Relaxed crystal structures

TaN (P-6m2), relaxed in r2SCAN:
{"group": "P-6m2", "cell": {"a": 2.938, "c": 2.885}, "sites": [["Ta", "1a", 0, 0, 0], ["N", "1d", "1/3", "2/3", 0.5]]}

NbN (P-6m2), relaxed in r2SCAN:
{"group": "P-6m2", "cell": {"a": 2.953, "c": 2.875}, "sites": [["Nb", "1a", 0, 0, 0], ["N", "1d", "1/3", "2/3", 0.5]]}
